Relaxed structures from a DFT study of a free-standing (101) film of 12 cation layers cut from monoclinic (P21/c) HfO2; bare

They can include metastable forms, forms that only their symmetry keeps from distorting, and reference structures, such as a clean host or a free molecule. Many lattices were held, and may come from another functional. Learned potentials proposed many of the starting structures, and made any amorphous part.

A film (24 Hf and 48 O atoms), relaxed in r2SCAN+rVV10:
72
Lattice="5.1829 0 0 0 7.8778 0 0 0 33.3" pbc="T T F"
O 1.502 1.441 6.997
O 4.003 6.459 7.204
O 3.697 3.23 7.394
Hf 0.301 0.034 7.604
Hf 4.954 4.719 7.676
O 1.353 6.195 7.689
Hf 2.494 2.242 8.594
O 3.936 0.612 8.817
O 1.036 3.612 8.823
Hf 2.799 6.65 9.134
O 1.292 0.367 9.362
O 4.218 5.19 9.43
O 3.804 2.632 10.463
O 1.667 5.599 10.493
Hf 4.951 0.87 10.841
Hf 0.245 4.155 10.807
O 3.492 7.315 11.024
O 1.249 2.396 11.12
O 3.928 4.651 12.209
O 0.869 7.622 12.175
Hf 2.363 6.273 12.394
Hf 2.777 2.84 12.48
O 4.271 1.493 12.737
O 1.259 4.458 12.713
O 1.706 1.751 13.854
O 3.83 6.703 13.88
Hf 0.204 0.405 14.089
Hf 4.944 4.885 14.19
O 3.425 3.553 14.416
O 1.32 6.473 14.379
O 0.831 3.768 15.525
O 3.911 0.859 15.562
Hf 2.359 2.441 15.759
Hf 2.788 6.921 15.857
O 1.238 0.618 16.06
O 4.317 5.594 16.099
O 3.829 2.893 17.24
O 1.726 5.795 17.2
Hf 0.198 4.468 17.442
Hf 4.95 1.07 17.54
O 1.32 2.652 17.736
O 3.423 7.62 17.773
O 3.912 4.916 18.919
O 0.834 7.835 18.883
Hf 2.354 6.503 19.109
Hf 2.796 3.105 19.21
O 4.3 1.76 19.445
O 1.24 4.686 19.419
O 1.68 2.018 20.562
O 3.852 6.93 20.586
Hf 0.188 0.67 20.818
Hf 4.956 5.115 20.905
O 3.463 3.766 21.124
O 1.339 6.737 21.089
O 3.841 1.114 22.176
O 0.902 4.072 22.274
Hf 2.363 2.64 22.458
Hf 2.838 7.232 22.491
O 1.215 0.879 22.836
O 4.262 5.789 22.806
O 3.886 3.144 23.937
O 1.63 6.199 23.87
Hf 0.212 4.738 24.163
O 1.349 2.896 24.483
O 3.632 7.776 24.475
Hf 5.088 1.268 24.707
O 3.948 5.192 25.607
Hf 2.368 6.668 25.624
Hf 2.896 3.476 25.695
O 1.109 0.279 25.904
O 1.417 4.93 26.096
O 4.096 2.069 26.303
